Relaxed surfaces of Rb2CrO4 (Pnma)

Miller indices refer to the conventional cell with roughly a = 8.0 Å, b = 6.0 Å, c = 10.7 Å. A slab's termination, or an adsorbate's site, needn't be the most stable one. Unless it was free, the lattice is the bulk crystal's, which may come from another functional.

A (001) slab (4 Cr, 16 O and 8 Rb atoms), relaxed in r2SCAN:
28
Lattice="6.0421 0 0 0 8.0061 0 0 0 25.4676" pbc="T T F"
Rb 4.532 7.611 8.086
O 0.171 5.495 8.635
O 2.85 5.495 8.635
O 1.511 7.803 9.036
Rb 1.511 2.783 9.088
O 4.532 2.122 9.181
Cr 1.511 6.172 9.285
Cr 4.532 1.855 10.798
O 1.511 5.83 10.899
O 4.532 0.238 11.089
Rb 4.532 5.325 11.119
O 3.191 2.54 11.461
O 5.872 2.54 11.461
Rb 1.511 0.245 12.189
Rb 1.511 4.248 13.278
O 3.191 6.543 14.007
O 5.872 6.543 14.007
Rb 4.532 1.322 14.349
O 4.532 4.241 14.379
O 1.511 1.827 14.569
Cr 4.532 5.858 14.669
Cr 1.511 2.168 16.182
O 4.532 6.125 16.286
O 1.511 3.8 16.431
Rb 1.511 6.786 16.38
O 0.171 1.492 16.833
O 2.85 1.492 16.833
Rb 4.532 3.608 17.382

A (010) slab (8 Cr, 32 O and 16 Rb atoms), relaxed in r2SCAN:
56
Lattice="8.0061 0 0 0 10.7155 0 0 0 27.6471" pbc="T T F"
O 1.334 6.809 8.154
O 5.337 9.265 8.154
Rb 6.547 6.713 9.236
Rb 2.544 9.36 9.236
Rb 0.065 2.094 9.446
Rb 4.068 3.264 9.446
Cr 2.006 6.056 9.422
O 3.647 6.187 9.392
O 7.651 9.886 9.392
Cr 6.009 10.017 9.422
O 5.582 0.896 9.459
O 1.579 4.461 9.459
O 2.437 1.388 10.782
O 6.44 3.97 10.782
O 1.445 6.789 10.797
O 5.448 9.284 10.797
Cr 1.87 0.786 12.204
Cr 5.873 4.571 12.204
O 0.243 0.98 12.266
O 4.246 4.377 12.266
O 6.262 6.164 12.3
O 2.259 9.909 12.3
Rb 5.33 0.984 12.402
Rb 1.327 4.374 12.402
Rb 3.778 7.453 12.362
Rb 7.781 8.62 12.362
O 2.556 1.577 13.47
O 6.559 3.781 13.47
O 1.447 6.935 14.178
O 5.45 9.139 14.178
Rb 6.679 6.342 15.245
Rb 2.676 9.732 15.245
O 5.747 0.806 15.347
Rb 0.225 2.095 15.285
Rb 4.228 3.262 15.285
O 1.744 4.552 15.347
Cr 2.133 6.144 15.443
O 3.76 6.338 15.381
O 7.763 9.735 15.381
Cr 6.136 9.929 15.443
O 2.558 1.432 16.85
O 6.561 3.926 16.85
O 1.566 6.745 16.865
O 5.569 9.328 16.865
Cr 1.997 0.699 18.225
Cr 6 4.659 18.225
O 6.427 6.254 18.188
Rb 3.938 7.451 18.201
Rb 7.941 8.622 18.201
O 2.424 9.819 18.188
O 0.356 0.829 18.255
O 4.359 4.529 18.255
Rb 5.462 1.355 18.411
Rb 1.459 4.003 18.411
O 2.669 1.451 19.493
O 6.672 3.907 19.493

A (102) slab (12 Cr, 48 O and 24 Rb atoms), relaxed in r2SCAN with the first 30 atoms held:
84
Lattice="6.0421 0 0 0 19.2669 0 0 0 29.3617" pbc="T T F"
Rb 4.532 4.626 12.403
Rb 1.511 1.334 12.506
O 1.511 4.752 12.762
Rb 1.511 7.585 13.003
Rb 1.511 15.36 13.139
O 4.532 14.98 13.16
O 4.532 12.292 13.352
O 4.532 7.014 14.042
Cr 4.532 13.698 14.193
O 0.169 18.101 14.225
O 2.852 18.101 14.225
Cr 1.511 4.286 14.341
Rb 1.511 11.55 14.276
O 0.169 3.383 14.626
O 2.852 3.383 14.626
O 3.19 9.23 14.736
O 5.874 9.23 14.736
Cr 4.532 8.327 15.021
Rb 4.532 1.063 15.086
O 3.19 13.779 15.136
O 5.874 13.779 15.136
Cr 1.511 18.182 15.169
O 1.511 5.599 15.32
O 1.511 0.321 16.009
Rb 4.532 16.52 16.222
O 1.511 16.9 16.202
Rb 4.532 5.029 16.358
O 4.532 7.861 16.6
Rb 4.532 11.28 16.855
Rb 1.511 7.987 16.959
Rb 4.532 17.104 8.121
O 1.511 17.455 8.268
O 4.532 7.922 8.376
Rb 1.511 0.934 8.715
Rb 1.511 8.899 8.863
O 4.532 5.389 9.301
O 4.532 0.374 9.438
Cr 4.532 6.973 9.699
Cr 1.511 16.928 9.836
Rb 1.511 4.944 9.922
O 0.17 11.444 9.871
O 2.851 11.444 9.871
O 0.156 16.05 10.123
O 2.865 16.05 10.123
O 3.174 2.543 10.283
O 5.889 2.543 10.283
Cr 4.532 1.647 10.494
O 3.173 7.291 10.597
O 5.89 7.291 10.597
Rb 4.532 13.603 10.627
Cr 1.511 11.556 10.801
O 1.511 18.241 10.822
Rb 4.532 9.848 11.725
O 1.511 12.954 11.667
O 1.511 10.258 11.828
O 4.532 1.11 12.045
Rb 4.532 17.596 11.956
O 1.511 11.504 17.317
Rb 1.511 14.284 17.405
O 4.532 2.356 17.534
Rb 1.511 2.766 17.636
O 4.532 18.926 17.694
O 4.532 13.639 18.54
Cr 4.532 1.057 18.561
Rb 1.511 18.277 18.735
O 0.152 5.323 18.765
O 2.869 5.323 18.765
Cr 1.511 10.966 18.868
O 0.153 10.07 19.079
O 2.868 10.07 19.079
O 3.177 15.83 19.239
O 5.886 15.83 19.239
Rb 4.532 7.669 19.44
O 3.192 1.169 19.491
O 5.872 1.169 19.491
Cr 4.532 14.953 19.526
Cr 1.511 5.64 19.662
O 1.511 12.239 19.924
O 1.511 7.224 20.061
Rb 4.532 3.715 20.499
Rb 4.532 11.679 20.646
O 1.511 4.691 20.986
O 4.532 14.425 21.094
Rb 1.511 14.776 21.241

A (210) slab (16 Cr, 64 O and 32 Rb atoms), relaxed in r2SCAN:
112
Lattice="10.7155 0 0 0 14.4958 0 0 0 29.8271" pbc="T T F"
O 8.738 5.99 8.124
O 7.335 13.238 8.124
O 0.468 7.028 8.758
O 4.89 14.276 8.758
Rb 8.799 3.372 8.997
Rb 7.274 10.62 8.997
Cr 9.641 6.793 9.227
Cr 6.433 14.041 9.227
O 1.117 3.073 9.449
O 4.24 10.321 9.449
O 7.14 1.008 9.539
O 8.933 8.256 9.539
Rb 6.34 6.619 9.763
Rb 9.734 13.867 9.763
Rb 4.34 2.217 10.134
Rb 1.018 9.464 10.134
O 1.585 0.649 10.531
O 3.773 7.896 10.531
O 9.65 5.898 10.623
O 6.423 13.146 10.623
Cr 0.899 2.127 10.756
Rb 1.905 5.635 10.791
Cr 4.459 9.374 10.756
Rb 3.453 12.883 10.791
O 9.997 1.92 11.031
O 6.076 9.168 11.031
O 6.864 3.805 11.127
O 9.209 11.053 11.127
O 4.53 4.73 12.024
O 0.827 11.978 12.024
O 1.562 2.868 12.061
O 3.795 10.116 12.061
Rb 7.484 1.09 12.326
Rb 8.589 8.337 12.326
Cr 6.119 4.523 12.402
Cr 9.955 11.771 12.402
O 4.462 0.827 12.597
O 0.896 8.075 12.597
O 6.79 5.999 12.673
O 9.283 13.246 12.673
Rb 9.718 4.224 12.974
Rb 6.355 11.472 12.974
Rb 1.042 0.185 13.587
Rb 4.315 7.433 13.587
O 6.28 3.601 13.75
O 1.556 5.729 13.711
O 9.793 10.848 13.75
O 3.801 12.976 13.711
Cr 0.804 7.168 13.957
Cr 4.553 14.416 13.957
Rb 3.285 3.419 14.24
Rb 2.073 10.667 14.24
O 9.946 6.89 14.346
O 6.127 14.138 14.346
O 9.185 1.497 14.628
O 6.888 8.745 14.628
O 3.828 0.714 15.199
O 1.53 7.962 15.199
O 0.769 2.569 15.481
O 4.589 9.816 15.481
Rb 7.43 6.04 15.587
Rb 8.643 13.288 15.587
Cr 9.911 2.29 15.87
Cr 6.162 9.538 15.87
O 9.159 3.73 16.116
O 4.435 5.858 16.077
O 6.914 10.978 16.116
O 0.923 13.106 16.077
Rb 6.4 2.026 16.241
Rb 9.673 9.274 16.241
Rb 0.997 5.235 16.853
Rb 4.36 12.483 16.853
O 9.82 1.384 17.23
O 3.926 3.46 17.155
O 6.254 8.632 17.23
O 1.432 10.708 17.155
Cr 4.597 4.935 17.425
Cr 0.761 12.183 17.425
Rb 2.126 1.121 17.501
Rb 3.231 8.369 17.501
O 6.185 4.729 17.803
O 9.153 6.591 17.766
O 9.888 11.977 17.803
O 6.92 13.839 17.766
O 3.851 5.654 18.7
O 1.507 12.901 18.7
O 4.639 0.291 18.796
O 0.718 7.539 18.796
Rb 8.81 3.824 19.036
Rb 7.263 11.072 19.036
Cr 6.257 0.084 19.071
Cr 9.817 7.332 19.071
O 1.065 3.561 19.205
O 4.292 10.809 19.205
O 6.943 1.562 19.296
O 9.13 8.81 19.296
Rb 6.375 7.242 19.694
Rb 9.698 14.49 19.694
Rb 4.376 2.839 20.064
Rb 0.982 10.087 20.064
O 1.782 1.203 20.288
O 3.576 8.451 20.288
O 9.598 6.386 20.378
O 6.475 13.634 20.378
Cr 1.075 2.666 20.6
Cr 4.283 9.914 20.6
Rb 1.916 6.087 20.83
Rb 3.441 13.335 20.83
O 10.247 2.431 21.069
O 5.826 9.678 21.069
O 1.977 3.468 21.703
O 3.38 10.716 21.703
